Relaxed crystal structures

VOF2 (P4/nmm), relaxed in r2SCAN+U:
{"group": "P4/nmm", "origin": 2, "cell": {"a": 5.404, "c": 3.789}, "sites": [["V", "2c", 0.25, 0.25, 0.0783], ["O", "2c", 0.25, 0.25, 0.502], ["F", "4d", 0, 0, 0]]}

AuVF6 (P-1), relaxed in r2SCAN+U:
{"group": "P-1", "cell": {"a": 5.883, "b": 5.983, "c": 5.406, "alpha": 55.23, "beta": 55.24, "gamma": 49.49}, "sites": [["Au", "1a", 0, 0, 0], ["V", "1h", 0.5, 0.5, 0.5], ["F", "2i", 0.739, 0.1222, 0.4183], ["F", "2i", 0.4281, 0.7242, 0.1019], ["F", "2i", 0.1581, 0.4675, 0.6782]]}

AgVF7 (P21), relaxed in r2SCAN+U:
{"group": "P2_1", "cell": {"a": 10.018, "b": 4.875, "c": 5.534, "beta": 81.26}, "sites": [["Ag", "2a", -0.0001, 0, 0.7405], ["V", "2a", 0.2846, 0.488, 0.7898], ["F", "2a", 0.0893, 0.6595, 0.9055], ["F", "2a", 0.0769, 0.8519, 0.3987], ["F", "2a", 0.2055, 0.3568, 0.5482], ["F", "2a", 0.1989, 0.2202, -0.0277], ["F", "2a", 0.3199, 0.6349, 1.0587], ["F", "2a", 0.3088, 0.7979, 0.6381], ["F", "2a", 0.4368, 0.337, 0.7033]]}

AgVF7 (P-1), relaxed in r2SCAN+U:
{"group": "P-1", "cell": {"a": 9.536, "b": 4.948, "c": 5.579, "alpha": 91.3, "beta": 103.33, "gamma": 74.64}, "sites": [["Ag", "1a", 0, 0, 0], ["Ag", "1g", 0, 0.5, 0.5], ["V", "2i", 0.3162, 0.3373, 0.2275], ["F", "2i", 0.1007, 0.6118, 0.2203], ["F", "2i", 0.072, 0.8026, 0.7091], ["F", "2i", 0.2189, 0.2484, 0.9371], ["F", "2i", 0.2324, 0.1143, 0.3589], ["F", "2i", 0.3578, 0.4729, 0.517], ["F", "2i", 0.3381, 0.627, 0.0871], ["F", "2i", 0.4847, 0.1078, 0.2368]]}

CuVF7 (P-1), relaxed in r2SCAN+U:
{"group": "P-1", "cell": {"a": 9.3, "b": 4.827, "c": 5.572, "alpha": 96.51, "beta": 94.35, "gamma": 72.68}, "sites": [["Cu", "1a", 0, 0, 0], ["Cu", "1g", 0, 0.5, 0.5], ["V", "2i", 0.3031, 0.3776, 0.1943], ["F", "2i", 0.1021, 0.6573, 0.17], ["F", "2i", 0.0552, 0.7849, 0.7055], ["F", "2i", 0.215, 0.1358, 1.0133], ["F", "2i", 0.2111, 0.293, 0.4552], ["F", "2i", 0.3519, 0.6447, 0.3865], ["F", "2i", 0.3481, 0.4969, -0.0603], ["F", "2i", 0.4652, 0.1073, 0.2455]]}
